Relaxed surfaces of Mg2GaAlCu2 (Cmcm)

Miller indices refer to the conventional cell with roughly a = 5.1 Å, b = 8.7 Å, c = 8.3 Å. A slab's termination, or an adsorbate's site, needn't be the most stable one. Unless it was free, the lattice is the bulk crystal's, which may come from another functional.

A (001) slab (2 Al, 4 Cu, 2 Ga and 4 Mg atoms), relaxed in RPBE with the first 6 atoms held:
12
Lattice="5.1383 0 0 -2.4872 4.4962 0 0 0 21.2603" pbc="T T F"
Cu 0.04 1.514 9.853
Al -1.154 3.71 9.853
Cu 1.345 3.728 9.853
Mg 2.578 1.509 11.407
Ga 0 0 11.977
Mg 0.073 2.987 12.547
Mg 0.123 2.957 7.29
Ga -2.432 4.463 7.476
Mg 2.656 1.464 8.32
Cu 1.361 0.758 13.932
Cu 2.647 2.938 13.932
Al 3.869 0.748 14.292

A (001) slab (2 Al, 4 Cu, 2 Ga and 4 Mg atoms), relaxed in RPBE with the first 6 atoms held:
12
Lattice="5.1383 0 0 -2.4872 4.4962 0 0 0 21.2603" pbc="T T F"
Mg 0.123 2.957 6.04
Ga -2.432 4.463 6.226
Mg 2.656 1.464 7.07
Cu 0.04 1.514 8.603
Al -1.154 3.71 8.603
Cu 1.345 3.728 8.603
Mg 2.579 1.509 10.191
Ga 5.07 0.041 10.735
Mg 0.034 3.01 11.486
Cu 1.318 0.778 12.712
Cu 2.608 2.966 12.712
Al 3.829 0.772 13.088

A (001) slab (2 Al, 4 Cu, 2 Ga and 4 Mg atoms), relaxed in RPBE with the first 6 atoms held:
12
Lattice="5.1383 0 0 -2.4872 4.4962 0 0 0 21.2603" pbc="T T F"
Al 3.869 0.748 5.718
Cu 1.361 0.758 6.079
Cu 2.647 2.938 6.079
Mg 0.073 2.987 7.464
Ga 0 0 8.033
Mg 2.578 1.509 8.603
Cu 0.077 1.487 10.201
Al -1.151 3.708 10.204
Cu 1.387 3.71 10.201
Mg 2.685 1.447 11.708
Ga -2.41 4.451 12.584
Mg 0.151 2.941 12.75

A (001) slab with H added as an adsorbate (2 Al, 4 Cu, 2 Ga, 1 H and 4 Mg atoms), relaxed in RPBE with the first 6 atoms held:
13
Lattice="5.1383 0 0 -2.4872 4.4962 0 0 0 21.2603" pbc="T T F"
Mg 0.123 2.957 6.04
Ga -2.432 4.463 6.226
Mg 2.656 1.464 7.07
Cu 0.04 1.514 8.603
Al -1.154 3.71 8.603
Cu 1.345 3.728 8.603
Mg 2.584 1.504 10.155
Ga 0.002 0.074 10.747
Mg 0.051 3.019 11.43
Cu 2.607 2.88 12.567
Cu 1.305 0.745 12.839
Al 3.842 0.725 13.048
H 0.11 0.916 14.073

A (001) slab with H added as an adsorbate (2 Al, 4 Cu, 2 Ga, 1 H and 4 Mg atoms), relaxed in RPBE with the first 6 atoms held:
13
Lattice="5.1383 0 0 -2.4872 4.4962 0 0 0 21.2603" pbc="T T F"
Mg 0.123 2.957 6.04
Ga -2.432 4.463 6.226
Mg 2.656 1.464 7.07
Cu 0.04 1.514 8.603
Al -1.154 3.71 8.603
Cu 1.345 3.728 8.603
Mg 2.576 1.511 10.199
Ga 5.078 0.035 10.733
Mg -0.002 3.031 11.514
Cu 1.277 0.805 12.769
Cu 2.565 2.989 12.769
Al 3.822 0.776 13.037
H 1.134 2.361 13.419

A (001) slab with H added as an adsorbate (2 Al, 4 Cu, 2 Ga, 1 H and 4 Mg atoms), relaxed in RPBE with the first 6 atoms held:
13
Lattice="5.1383 0 0 -2.4872 4.4962 0 0 0 21.2603" pbc="T T F"
Mg 0.123 2.957 6.04
Ga -2.432 4.463 6.226
Mg 2.656 1.464 7.07
Cu 0.04 1.514 8.603
Al -1.154 3.71 8.603
Cu 1.345 3.728 8.603
Mg 2.587 1.504 10.203
Ga 5.123 0.009 10.759
Mg 0.079 2.983 11.495
Cu 1.351 0.732 12.815
Cu 2.665 2.96 12.815
Al 3.857 0.756 13.05
H -2.406 4.448 13.948

A (001) slab with H added as an adsorbate (2 Al, 4 Cu, 2 Ga, 1 H and 4 Mg atoms), relaxed in RPBE with the first 6 atoms held:
13
Lattice="5.1383 0 0 -2.4872 4.4962 0 0 0 21.2603" pbc="T T F"
Al 3.869 0.748 5.718
Cu 1.361 0.758 6.079
Cu 2.647 2.938 6.079
Mg 0.073 2.987 7.464
Ga 0 0 8.033
Mg 2.578 1.509 8.603
Al -1.14 3.702 10.16
Cu 0.063 1.479 10.261
Cu 1.388 3.725 10.261
Mg 2.674 1.453 11.675
Ga -2.311 4.392 12.556
Mg 0.159 2.936 12.71
H 4.001 0.671 13.375

A (001) slab with CH3 added as an adsorbate (2 Al, 1 C, 4 Cu, 2 Ga, 3 H and 4 Mg atoms), relaxed in RPBE with the first 6 atoms held:
16
Lattice="5.1383 0 0 -2.4872 4.4962 0 0 0 21.2603" pbc="T T F"
Mg 0.123 2.957 6.04
Ga -2.432 4.463 6.226
Mg 2.656 1.464 7.07
Cu 0.04 1.514 8.603
Al -1.154 3.71 8.603
Cu 1.345 3.728 8.603
Mg 2.605 1.493 10.085
Ga 5.052 0.054 10.739
Mg 0.145 2.948 11.411
Cu 1.498 0.692 12.528
Cu 2.771 2.854 12.524
Al 3.948 0.709 13.244
C 4.384 0.458 15.203
H 0.281 0.731 15.447
H 1.73 3.913 15.514
H 3.707 1.107 15.778

A (001) slab with CH3 added as an adsorbate (2 Al, 1 C, 4 Cu, 2 Ga, 3 H and 4 Mg atoms), relaxed in RPBE with the first 6 atoms held:
16
Lattice="5.1383 0 0 -2.4872 4.4962 0 0 0 21.2603" pbc="T T F"
Al 3.869 0.748 5.718
Cu 1.361 0.758 6.079
Cu 2.647 2.938 6.079
Mg 0.073 2.987 7.464
Ga 0 0 8.033
Mg 2.578 1.509 8.603
Cu 0.085 1.504 10.187
Al -1.133 3.698 10.227
Cu 1.377 3.694 10.187
Mg 2.609 1.491 11.677
Ga 5.096 0.025 12.393
Mg 0.006 3.026 13.137
C 0.252 2.881 15.271
H 1.174 2.338 15.52
H -0.612 2.348 15.696
H 0.3 3.895 15.696
